Relaxed structures from a DFT study of Zr(NEtMe)4 adsorbed on α-cristobalite SiO2(101) with 4.9 single silanols per nm²

They can include metastable forms and reference structures, such as a clean host or a free molecule. Learned potentials proposed many of the starting structures, and made any amorphous part.

A slab (C12H48N4O64Si32Zr), relaxed in r2SCAN+rVV10 with the first 40 atoms held:
161
Lattice="12.8567 0 0 -2.0524 12.6918 0 0 0 32" pbc="T T F"
H 7.08 2.814 5
H 3.353 5.987 5
H -0.375 9.16 5
H 8.755 12.333 5
H 1.73 0.184 5.474
H 10.859 3.357 5.474
H 7.132 6.53 5.474
H 3.405 9.703 5.474
O 5.86 1.102 6.332
O 2.133 4.275 6.332
O 11.262 7.448 6.332
O 7.535 10.621 6.332
Si 6.589 2.542 6.355
Si 2.862 5.715 6.355
Si -0.866 8.888 6.355
Si 8.264 12.061 6.355
Si 2.254 0.294 6.843
O 9.267 0.518 6.773
Si 11.383 3.467 6.843
O 5.539 3.691 6.773
Si 7.656 6.64 6.843
O 1.812 6.864 6.773
Si 3.929 9.813 6.843
O 10.941 10.037 6.773
O 0 2.816 6.898
O 9.129 5.989 6.898
O 5.402 9.162 6.898
O 1.675 12.335 6.898
Si 5.232 0.017 7.345
O 2.383 1.84 7.29
Si 1.505 3.19 7.345
O 11.512 5.013 7.29
Si 10.634 6.363 7.345
O 7.785 8.186 7.29
Si 6.907 9.536 7.345
O 4.058 11.358 7.29
O 7.806 2.577 7.414
O 4.078 5.75 7.414
O 0.351 8.923 7.414
O 9.48 12.096 7.414
Si 5.376 4.887 7.844
Si 10.776 11.238 7.849
Si 9.105 1.718 7.856
O 10.407 2.675 7.863
O 6.677 5.846 7.866
Si 1.654 8.069 7.861
O 2.956 9.02 7.861
O -0.776 12.19 7.866
O 5.281 0.669 8.813
O 1.521 3.819 8.832
O 10.691 7.009 8.818
O 6.884 10.177 8.834
O 5.17 4.253 9.314
O 10.53 10.666 9.339
O 8.923 1.155 9.36
O 1.498 7.539 9.386
Si 4.591 0.406 10.243
O 9.186 5.347 10.181
Si 9.985 6.756 10.235
O 1.743 11.687 10.165
O 0.035 2.177 10.256
Si 0.851 3.578 10.274
O 5.429 8.556 10.284
Si 6.227 9.97 10.297
O 3.553 1.616 10.534
O 8.965 7.97 10.535
O -0.142 4.811 10.607
O 5.241 11.173 10.7
Si 5.632 4.492 10.843
Si 9.363 1.373 10.904
Si 1.92 7.774 10.938
Si 11.041 10.866 10.861
O -0.341 10.255 11.026
O 7.121 3.928 11.104
O 5.732 6.071 11.135
O 10.833 0.762 11.184
O 9.504 2.95 11.262
Si 8.664 4.321 11.328
O 3.385 7.175 11.269
O -1.711 12.428 11.257
O 5.722 0.446 11.387
Si 12.386 1.124 11.389
O 2.002 3.568 11.412
O 11.115 6.764 11.394
Si 4.965 7.462 11.386
O 2.002 9.332 11.353
O 7.425 9.942 11.396
Si 1.175 10.729 11.354
Si 3.335 2.693 11.721
Si -0.396 5.933 11.746
Si 8.744 9.07 11.701
O 4.584 3.725 11.807
O 0.847 6.962 11.849
O 10.015 10.06 11.832
O 8.304 0.631 11.861
Si 4.978 12.293 11.867
O 1.295 11.583 12.711
O 8.894 5.062 12.774
O -0.21 1.79 12.859
O 5.396 7.981 12.875
H 6.348 7.897 13.039
H 3.261 0.949 13.09
O 3.05 1.898 13.115
H 9.796 4.993 13.119
O 8.422 8.266 13.095
H 0.709 1.756 13.161
O -0.732 5.206 13.168
H 8.769 7.365 13.151
H 6.098 2.226 13.305
H -0.372 4.322 13.303
O 4.753 11.667 13.306
H 3.28 9.06 13.504
H 1.759 11.275 13.592
H 7.319 3.411 13.795
H 7.152 11.662 13.992
H 2.542 7.597 14.146
H 5.922 9.767 14.073
C 6.574 2.703 14.16
H 0.856 9.375 14.247
C 2.861 8.608 14.403
H 7.957 1.095 14.464
H 8.241 10.406 14.62
H 5.812 3.272 14.695
C 7.339 10.99 14.828
C 1.72 9.449 14.929
N 6.165 10.108 15.004
C 7.23 1.663 15.052
H 3.665 8.506 15.138
N 2.13 10.847 15.053
H 7.172 8.278 15.246
H 0.121 11.471 15.249
Zr 4.185 11.43 15.326
N 6.285 0.738 15.662
C 1.094 11.619 15.737
H 7.504 11.58 15.729
H 1.318 12.686 15.696
C 6.483 8.906 15.821
H 7.798 2.169 15.852
H 5.557 8.343 15.948
H 1.367 9.064 15.898
H 4.67 2.013 16.196
C 5.439 1.378 16.653
H 0.992 11.326 16.791
H 3.069 9.33 17.064
H 8.068 9.693 17.08
C 7.093 9.211 17.172
H 4.937 0.626 17.264
H 6.033 2.013 17.326
N 4.289 11.028 17.401
H 7.814 0.715 17.541
H 7.243 8.275 17.712
H 6.439 9.849 17.761
H 6.888 12.078 17.812
C 3.581 9.851 17.874
C 6.046 12.626 18.241
H 4.258 9.124 18.356
H 2.814 10.109 18.622
C 4.891 11.69 18.55
H 4.116 12.242 19.11
H 8.448 0.407 19.162
H 5.256 10.925 19.257

A slab (C12H48N4O64Si32Zr), relaxed in r2SCAN+rVV10 with the first 40 atoms held:
161
Lattice="12.8567 0 0 -2.0524 12.6918 0 0 0 32" pbc="T T F"
H 7.08 2.814 5
H 3.353 5.987 5
H -0.375 9.16 5
H 8.755 12.333 5
H 1.73 0.184 5.474
H 10.859 3.357 5.474
H 7.132 6.53 5.474
H 3.405 9.703 5.474
O 5.86 1.102 6.332
O 2.133 4.275 6.332
O 11.262 7.448 6.332
O 7.535 10.621 6.332
Si 6.589 2.542 6.355
Si 2.862 5.715 6.355
Si -0.866 8.888 6.355
Si 8.264 12.061 6.355
Si 2.254 0.294 6.843
O 9.267 0.518 6.773
Si 11.383 3.467 6.843
O 5.539 3.691 6.773
Si 7.656 6.64 6.843
O 1.812 6.864 6.773
Si 3.929 9.813 6.843
O 10.941 10.037 6.773
O 0 2.816 6.898
O 9.129 5.989 6.898
O 5.402 9.162 6.898
O 1.675 12.335 6.898
Si 5.232 0.017 7.345
O 2.383 1.84 7.29
Si 1.505 3.19 7.345
O 11.512 5.013 7.29
Si 10.634 6.363 7.345
O 7.785 8.186 7.29
Si 6.907 9.536 7.345
O 4.058 11.358 7.29
O 7.806 2.577 7.414
O 4.078 5.75 7.414
O 0.351 8.923 7.414
O 9.48 12.096 7.414
Si 1.646 8.064 7.849
Si 10.783 11.239 7.849
Si 9.106 1.719 7.856
O 10.408 2.674 7.864
Si 5.376 4.894 7.856
O 6.682 5.845 7.864
O 2.953 9.015 7.866
O -0.774 12.197 7.863
O 5.257 0.658 8.824
O 1.53 3.84 8.818
O 10.662 6.997 8.825
O 6.927 10.148 8.84
O 1.401 7.486 9.335
O 10.61 10.669 9.349
O 8.924 1.152 9.361
O 5.174 4.349 9.366
O 0.08 2.147 10.202
Si 0.852 3.571 10.249
O 9.205 5.322 10.233
O 1.805 11.641 10.238
Si 4.617 0.382 10.274
Si 9.986 6.745 10.262
O 5.469 8.494 10.283
Si 6.284 9.896 10.298
O 3.573 1.566 10.628
O -0.179 4.76 10.598
O 8.967 7.951 10.584
O 5.271 11.106 10.644
Si 9.39 1.355 10.9
Si 5.638 4.532 10.909
Si 1.916 7.65 10.859
Si 11.094 10.874 10.881
O 3.383 7.004 11.005
O 7.113 3.917 11.127
O -0.288 10.27 11.128
O 10.871 0.765 11.155
O 9.482 2.919 11.298
O 2.069 9.208 11.267
O -1.66 12.439 11.272
O 5.783 0.408 11.39
Si 12.425 1.129 11.363
O 2.014 3.582 11.372
Si 8.655 4.304 11.374
O 5.742 6.08 11.361
O 11.145 6.753 11.39
Si 4.889 7.453 11.388
O 7.447 9.885 11.423
Si 1.267 10.606 11.37
Si 3.325 2.714 11.742
Si -0.399 5.883 11.748
O 4.596 3.707 11.838
O 0.88 6.871 11.829
Si 8.801 9.059 11.762
O 10.046 10.087 11.817
Si 5.041 12.222 11.799
O 8.361 0.55 11.854
O -0.18 1.846 12.81
O 8.824 5.012 12.833
O 1.511 11.279 12.838
O 5.022 8.088 12.874
H 4.883 9.034 13.005
H 0.734 1.815 13.131
H 9.733 5.171 13.122
H 2.432 11.253 13.137
O 2.938 2.022 13.17
O -0.738 5.154 13.164
O 8.738 8.343 13.211
O 4.758 11.461 13.187
H -0.444 4.241 13.267
H 8.227 7.532 13.283
H 3.326 1.161 13.361
H 6.991 1.965 13.601
H 8.882 11.879 13.702
H 9.375 1.272 14.101
H 5.652 2.969 14.142
H 4.786 11.962 14.12
H 4.993 0.601 14.3
H 9.176 3.009 14.259
H 6.821 9.916 14.276
H 10.787 2.266 14.436
C 6.384 2.23 14.469
H 9.391 10.467 14.607
C 9.719 2.153 14.669
C 9.02 11.491 14.723
H -1.855 12.327 14.888
C 5.682 1.023 15.054
H 7.036 2.699 15.21
C 7.071 10.166 15.313
H 3.032 11.138 15.442
N 7.745 11.45 15.431
C 10.068 12.315 15.455
N 4.533 12.651 15.494
H 11.793 0.654 15.597
H 9.422 4.727 15.739
H 7.686 9.352 15.717
H 5.041 1.341 15.892
H 6.132 10.167 15.882
N 9.492 1.96 16.094
C 3.732 11.612 16.146
Zr 8.608 0.146 16.318
H 10.266 11.884 16.439
H 4.358 10.821 16.563
H 11.12 3.129 16.692
C 9.353 4.359 16.764
C 10.049 3.01 16.923
H 8.294 4.281 17.02
H 3.131 12.022 16.97
H 9.811 5.105 17.416
H 6.316 1.199 17.855
H 9.992 2.687 17.967
H 7.744 10.629 18.157
H 7.699 2.229 18.267
N 6.471 12.29 18.298
C 6.988 1.5 18.664
C 7.129 11.145 18.895
C 7.701 0.3 19.267
H 6.402 10.425 19.302
H 6.384 2.009 19.416
H 7.783 11.446 19.726
H 4.903 12.303 19.697
H 8.324 0.635 20.112

A slab (C12H48N4O64Si32Zr), relaxed in r2SCAN+rVV10 with the first 40 atoms held:
161
Lattice="12.8567 0 0 -2.0524 12.6918 0 0 0 32" pbc="T T F"
H 7.08 2.814 5
H 3.353 5.987 5
H -0.375 9.16 5
H 8.755 12.333 5
H 1.73 0.184 5.474
H 10.859 3.357 5.474
H 7.132 6.53 5.474
H 3.405 9.703 5.474
O 5.86 1.102 6.332
O 2.133 4.275 6.332
O 11.262 7.448 6.332
O 7.535 10.621 6.332
Si 6.589 2.542 6.355
Si 2.862 5.715 6.355
Si -0.866 8.888 6.355
Si 8.264 12.061 6.355
Si 2.254 0.294 6.843
O 9.267 0.518 6.773
Si 11.383 3.467 6.843
O 5.539 3.691 6.773
Si 7.656 6.64 6.843
O 1.812 6.864 6.773
Si 3.929 9.813 6.843
O 10.941 10.037 6.773
O 0 2.816 6.898
O 9.129 5.989 6.898
O 5.402 9.162 6.898
O 1.675 12.335 6.898
Si 5.232 0.017 7.345
O 2.383 1.84 7.29
Si 1.505 3.19 7.345
O 11.512 5.013 7.29
Si 10.634 6.363 7.345
O 7.785 8.186 7.29
Si 6.907 9.536 7.345
O 4.058 11.358 7.29
O 7.806 2.577 7.414
O 4.078 5.75 7.414
O 0.351 8.923 7.414
O 9.48 12.096 7.414
Si 1.652 8.066 7.849
Si 9.107 1.722 7.86
O 10.411 2.673 7.862
Si 5.375 4.892 7.85
O 6.678 5.846 7.865
O 2.952 9.025 7.862
Si 10.779 11.233 7.851
O -0.777 12.193 7.864
O 5.256 0.656 8.825
O 1.497 3.828 8.831
O 10.664 7.012 8.812
O 6.924 10.175 8.827
O 5.153 4.32 9.345
O 1.482 7.492 9.347
O 10.59 10.62 9.335
O 8.935 1.194 9.382
O 9.178 5.357 10.216
Si 9.979 6.766 10.246
O 1.691 11.726 10.238
Si 4.562 0.43 10.256
O 0.035 2.21 10.282
Si 0.821 3.63 10.283
O 5.439 8.545 10.256
Si 6.25 9.947 10.269
O 8.951 7.984 10.534
O 3.562 1.658 10.573
O -0.172 4.844 10.632
O 5.255 11.178 10.595
Si 9.368 1.421 10.931
Si 5.65 4.538 10.87
Si 1.927 7.732 10.884
Si 11.038 10.852 10.873
O 7.116 3.918 11.081
O 10.831 0.807 11.228
O 5.766 6.106 11.241
O 3.391 7.119 11.183
O 2.059 9.308 11.228
O -0.342 10.269 11.165
O -1.72 12.431 11.18
O 5.708 0.435 11.4
Si 12.4 1.129 11.389
O 9.471 2.977 11.351
O 2.005 3.638 11.396
Si 8.642 4.37 11.395
O 11.128 6.809 11.37
Si 4.944 7.487 11.388
O 7.403 9.945 11.405
Si 1.203 10.666 11.371
Si 3.328 2.774 11.719
Si 8.726 9.061 11.72
Si 4.998 12.29 11.745
O 4.6 3.764 11.84
Si -0.408 5.959 11.804
O 0.857 6.99 11.825
O 9.986 10.076 11.829
O 8.296 0.622 11.851
O 8.785 5.178 12.783
O 1.445 11.343 12.84
O -0.113 1.697 12.878
O 5.204 8.142 12.861
H 0.836 1.711 13.073
O 2.974 2.029 13.136
H 8.666 7.325 13.112
O 8.408 8.261 13.105
O -0.614 5.324 13.239
H 6.125 8.112 13.16
H 2.359 11.309 13.155
O 4.657 11.553 13.16
H 3.359 1.156 13.278
H 5.046 10.685 13.311
H 11.545 7.839 13.462
H 9.329 4.883 13.596
H 9.428 2.585 14.04
H 1.744 6.062 13.963
H 0.99 3.833 14.115
H 11.144 2.848 14.277
H 3.087 4.951 14.307
C -1.151 8.315 14.425
H -0.188 8.841 14.381
H 10.919 9.072 14.54
C 2.155 5.372 14.698
C 10.163 2.98 14.755
N 1.171 4.311 14.998
N 9.91 4.385 15.071
H 0.677 1.576 15.246
H 7.827 4.158 15.157
H 8.322 6.621 15.234
Zr 11.802 5.314 15.271
N 11.638 7.346 15.518
H 10.13 2.338 15.647
H 2.721 3.003 15.559
H 2.384 5.917 15.615
C 8.646 4.551 15.781
C 1.749 3.331 15.943
C 8.368 6 16.13
C 0.845 2.136 16.166
H -0.213 9.803 16.507
H -0.122 2.448 16.56
H 8.648 3.941 16.697
H 7.414 6.088 16.652
H 10.473 8.608 16.714
H 9.15 6.405 16.773
C 11.407 8.029 16.788
H 1.301 1.457 16.888
H 1.927 3.856 16.882
H 0.631 8.439 17.248
C -0.322 8.971 17.204
N 12.004 4.868 17.319
H 0.897 6.034 17.393
H 10.579 3.366 17.507
H 11.252 7.278 17.564
C 11.238 3.957 18.148
C 0.239 5.466 18.059
H -0.527 9.389 18.192
H 11.915 3.237 18.642
H 0.854 4.71 18.575
H 9.679 5.331 18.765
H -0.101 6.175 18.828
C 10.39 4.639 19.221
H 9.828 3.896 19.792
H 11.005 5.199 19.926

A slab (C12H48N4O64Si32Zr), relaxed in r2SCAN+rVV10 with the first 40 atoms held:
161
Lattice="12.8567 0 0 -2.0524 12.6918 0 0 0 32" pbc="T T F"
H 7.08 2.814 5
H 3.353 5.987 5
H -0.375 9.16 5
H 8.755 12.333 5
H 1.73 0.184 5.474
H 10.859 3.357 5.474
H 7.132 6.53 5.474
H 3.405 9.703 5.474
O 5.86 1.102 6.332
O 2.133 4.275 6.332
O 11.262 7.448 6.332
O 7.535 10.621 6.332
Si 6.589 2.542 6.355
Si 2.862 5.715 6.355
Si -0.866 8.888 6.355
Si 8.264 12.061 6.355
Si 2.254 0.294 6.843
O 9.267 0.518 6.773
Si 11.383 3.467 6.843
O 5.539 3.691 6.773
Si 7.656 6.64 6.843
O 1.812 6.864 6.773
Si 3.929 9.813 6.843
O 10.941 10.037 6.773
O 0 2.816 6.898
O 9.129 5.989 6.898
O 5.402 9.162 6.898
O 1.675 12.335 6.898
Si 5.232 0.017 7.345
O 2.383 1.84 7.29
Si 1.505 3.19 7.345
O 11.512 5.013 7.29
Si 10.634 6.363 7.345
O 7.785 8.186 7.29
Si 6.907 9.536 7.345
O 4.058 11.358 7.29
O 7.806 2.577 7.414
O 4.078 5.75 7.414
O 0.351 8.923 7.414
O 9.48 12.096 7.414
Si 5.373 4.892 7.85
Si 9.105 1.721 7.855
O 10.411 2.671 7.864
O 6.68 5.842 7.865
Si 1.654 8.066 7.852
O 2.953 9.024 7.863
Si 10.778 11.237 7.859
O -0.774 12.191 7.864
O 5.265 0.652 8.826
O 1.557 3.817 8.825
O 10.637 6.976 8.843
O 6.927 10.207 8.803
O 5.129 4.321 9.34
O 8.904 1.176 9.364
O 1.486 7.5 9.355
O 10.586 10.68 9.369
O 0.094 2.143 10.232
O 5.532 8.467 10.187
Si 6.269 9.911 10.236
O 1.738 11.679 10.225
Si 4.59 0.396 10.262
Si 0.879 3.563 10.258
O 9.216 5.305 10.283
Si 10.008 6.718 10.312
O 3.576 1.603 10.602
O -0.138 4.775 10.562
O 5.207 11.078 10.589
O 9.007 7.933 10.68
Si 9.365 1.352 10.906
Si 5.648 4.499 10.862
Si 1.962 7.712 10.89
Si 11.05 10.869 10.912
O 7.111 3.849 11.013
O 10.85 0.761 11.126
O 3.442 7.126 11.148
O -0.327 10.273 11.154
O 5.786 6.056 11.271
O 2.055 9.277 11.279
O 7.443 9.961 11.335
O -1.699 12.433 11.314
O 5.744 0.393 11.399
Si 12.393 1.131 11.375
O 9.448 2.893 11.382
O 2.027 3.578 11.397
Si 8.621 4.292 11.408
O 11.198 6.714 11.412
Si 5.002 7.463 11.354
Si 1.22 10.652 11.374
Si -0.318 5.872 11.744
Si 5.006 12.203 11.737
O 8.34 0.492 11.822
Si 3.349 2.719 11.754
O 4.616 3.721 11.843
O 0.917 6.916 11.827
Si 8.729 9.083 11.789
O 10.02 10.069 11.872
O -0.275 1.857 12.829
O 8.745 5.074 12.802
O 5.278 8.19 12.791
O 1.452 11.36 12.831
H -0.567 4.147 13.123
H 6.215 8.212 13.058
H 3.297 1.059 13.249
H 0.632 1.88 13.165
O 3.024 1.981 13.171
O -0.415 5.099 13.168
O 8.242 8.472 13.198
H 4.981 10.557 13.245
H 2.362 11.322 13.157
O 4.674 11.468 13.157
H 6.878 3.146 13.594
H 8.699 4.693 13.728
H 11.182 7.972 13.83
H 8.135 1.939 13.909
H 8.8 8.059 13.925
H 10.196 3.004 14.22
C 7.304 2.488 14.352
H 11.052 6.367 14.516
H 6.538 1.757 14.62
H 6.851 6.371 14.63
C 11.002 7.431 14.77
H 9.798 9.811 14.836
C 10.125 3.513 15.19
H 10.959 4.222 15.231
H 5.698 7.516 15.32
N 8.851 4.204 15.379
H 5.403 5.767 15.418
H -1.021 7.663 15.448
N 9.709 7.774 15.355
C 6.176 6.542 15.487
C 7.739 3.264 15.59
C 9.664 9.186 15.732
H 7.511 9.338 15.798
H 10.292 2.756 15.97
H 6.884 3.825 15.981
Zr 8.852 6.107 16.33
H 8.022 2.544 16.372
H 10.522 9.418 16.383
C 8.372 9.566 16.429
H 8.36 10.636 16.645
N 6.914 6.511 16.74
H 4.243 5.966 17.434
H 8.252 9.027 17.373
H 5.762 7.927 17.761
H 10.789 7.904 17.781
C 6.151 6.905 17.904
H 9.245 3.358 18.013
C 4.988 5.973 18.231
N 9.794 6.083 18.159
H 5.341 4.949 18.374
H 7.799 4.265 18.483
C 10.675 7.162 18.572
C 8.785 3.929 18.821
H 11.677 6.786 18.822
H 6.838 6.945 18.755
H 4.489 6.296 19.146
C 9.657 5.103 19.219
H 10.651 4.736 19.521
H 10.288 7.677 19.463
H 8.631 3.256 19.665
H 9.234 5.592 20.112

A slab (C12H48N4O64Si32Zr), relaxed in r2SCAN+rVV10 with the first 40 atoms held:
161
Lattice="12.8567 0 0 -2.0524 12.6918 0 0 0 32" pbc="T T F"
H 7.08 2.814 5
H 3.353 5.987 5
H -0.375 9.16 5
H 8.755 12.333 5
H 1.73 0.184 5.474
H 10.859 3.357 5.474
H 7.132 6.53 5.474
H 3.405 9.703 5.474
O 5.86 1.102 6.332
O 2.133 4.275 6.332
O 11.262 7.448 6.332
O 7.535 10.621 6.332
Si 6.589 2.542 6.355
Si 2.862 5.715 6.355
Si -0.866 8.888 6.355
Si 8.264 12.061 6.355
Si 2.254 0.294 6.843
O 9.267 0.518 6.773
Si 11.383 3.467 6.843
O 5.539 3.691 6.773
Si 7.656 6.64 6.843
O 1.812 6.864 6.773
Si 3.929 9.813 6.843
O 10.941 10.037 6.773
O 0 2.816 6.898
O 9.129 5.989 6.898
O 5.402 9.162 6.898
O 1.675 12.335 6.898
Si 5.232 0.017 7.345
O 2.383 1.84 7.29
Si 1.505 3.19 7.345
O 11.512 5.013 7.29
Si 10.634 6.363 7.345
O 7.785 8.186 7.29
Si 6.907 9.536 7.345
O 4.058 11.358 7.29
O 7.806 2.577 7.414
O 4.078 5.75 7.414
O 0.351 8.923 7.414
O 9.48 12.096 7.414
Si 5.379 4.891 7.848
Si 10.787 11.243 7.848
Si 9.1 1.712 7.861
O 10.403 2.673 7.863
O 6.68 5.849 7.865
Si 1.651 8.066 7.851
O 2.955 9.017 7.864
O -0.776 12.204 7.861
O 5.254 0.751 8.766
O 1.523 3.839 8.824
O 10.656 6.992 8.832
O 6.876 10.13 8.849
O 5.195 4.305 9.344
O 8.907 1.112 9.35
O 1.451 7.501 9.354
O 10.655 10.682 9.36
Si 4.597 0.507 10.207
O -0.052 2.276 10.232
O 1.804 11.752 10.156
Si 0.817 3.641 10.253
O 9.117 5.434 10.288
Si 9.949 6.825 10.266
Si 6.22 10.02 10.327
O 3.511 1.674 10.514
O 8.996 8.094 10.545
O 5.412 8.619 10.459
O -0.148 4.901 10.567
O 5.261 11.274 10.608
Si 9.324 1.351 10.901
Si 5.622 4.548 10.883
Si 1.915 7.76 10.884
Si -1.731 10.978 10.883
O 10.81 0.773 11.187
O 9.472 2.948 11.157
O 7.089 3.956 11.208
O 5.727 6.116 11.238
O 3.355 7.103 11.182
O 2.057 9.329 11.22
O -0.253 10.433 11.221
O -1.679 12.557 11.208
O 5.764 0.625 11.291
Si 12.346 1.204 11.365
O 1.95 3.606 11.412
Si 8.65 4.312 11.365
O 11.096 6.824 11.418
O 7.439 10.033 11.409
Si 1.325 10.766 11.356
Si 4.901 7.487 11.496
Si 3.295 2.746 11.705
Si -0.408 5.991 11.731
Si 8.787 9.211 11.705
O 4.542 3.777 11.818
O 10.068 10.194 11.826
Si 4.915 12.332 11.832
O 8.289 0.631 11.9
O 0.827 7.027 11.852
O -0.248 1.88 12.835
O 1.706 11.496 12.758
O 8.946 4.887 12.87
H 2.702 11.566 12.931
O 5.119 7.92 13.027
H 0.673 1.835 13.129
O 3.004 1.967 13.11
H 9.888 4.957 13.087
O -0.724 5.219 13.142
O 8.576 8.467 13.145
O 4.399 11.629 13.137
H 3.344 1.062 13.171
H -0.412 4.308 13.21
H 9.385 8.156 13.558
H 2.664 8.32 13.718
H 5.34 5.251 13.788
H 7.521 6.405 13.847
H 6.768 4.219 13.999
H 6.507 10.378 14.007
H 4.032 10.318 14.163
H 1.729 9.712 14.256
C 6.171 5.015 14.45
C 2.492 8.995 14.555
N 6.995 6.216 14.701
H 9.827 6.569 14.846
H 8.092 10.588 14.756
H 3.017 6.126 14.874
N 3.759 9.652 14.925
Zr 5.453 8.045 14.989
C 7.021 10.492 14.968
H 2.948 12.291 15.23
H 5.768 4.664 15.399
H 2.134 8.416 15.405
H 6.657 11.438 15.387
H 8.3 4.862 15.652
C 9.209 6.803 15.717
H 8.925 7.854 15.687
C 7.988 5.907 15.759
N 6.752 9.357 15.847
H 1.618 11.29 15.829
H 3.676 4.904 15.949
C 3.304 5.941 15.915
C 2.635 11.623 16.033
C 3.615 10.465 16.153
N 4.374 6.866 16.265
H 1.267 5.412 16.374
H 4.605 10.852 16.395
H 9.825 6.636 16.601
H 7.478 5.99 16.725
C 2.064 6.022 16.802
H 1.698 7.046 16.891
H 8.487 9.744 16.944
H 3.324 9.787 16.964
H 2.622 12.188 16.968
C 7.443 9.441 17.12
C 4.828 6.74 17.635
H 7.494 8.442 17.569
H 6.741 11.411 17.713
H 2.264 5.646 17.807
H 5.699 7.38 17.811
H 5.123 5.707 17.877
C 6.809 10.402 18.122
H 4.066 7.046 18.363
H 5.802 10.075 18.388
H 7.407 10.45 19.035

The free adsorbate (C12H32N4Zr), relaxed in r2SCAN+rVV10:
49
C12H32N4Zr
Zr -0.039 -0.427 -0.111
C -2.424 1.647 -1.842
C -3.02 0.391 -1.238
N -2.017 -0.503 -0.707
C -2.615 -1.721 -0.191
H -1.822 2.186 -1.107
H -1.78 1.401 -2.688
H -3.211 2.313 -2.199
H -3.617 -0.133 -2.002
H -3.736 0.668 -0.442
H -1.861 -2.365 0.281
H -3.381 -1.516 0.573
H -3.092 -2.316 -0.985
C 0.884 3.752 0.44
C 1.469 2.342 0.476
N 0.83 1.411 -0.431
C 1.069 1.707 -1.83
H -0.183 3.732 0.671
H 1.007 4.212 -0.542
H 1.382 4.394 1.17
H 2.549 2.398 0.253
H 1.385 1.941 1.491
H 0.551 2.609 -2.178
H 0.716 0.881 -2.462
H 2.143 1.835 -2.042
C -1.553 0.93 2.399
C -0.642 -0.156 2.949
N 0.112 -0.842 1.916
C 0.912 -1.907 2.485
H -2.32 0.511 1.744
H -0.989 1.673 1.826
H -2.054 1.457 3.212
H 0.055 0.29 3.679
H -1.248 -0.879 3.52
H 1.451 -2.448 1.706
H 0.289 -2.638 3.025
H 1.65 -1.522 3.206
C 3.198 -1.009 -0.394
C 2.435 -2.122 -1.094
N 0.997 -1.932 -1.091
C 0.344 -2.977 -1.856
H 4.263 -1.244 -0.365
H 2.863 -0.874 0.638
H 3.074 -0.057 -0.912
H 2.679 -3.086 -0.614
H 2.8 -2.209 -2.131
H 0.545 -3.975 -1.436
H 0.692 -2.991 -2.9
H -0.737 -2.831 -1.874
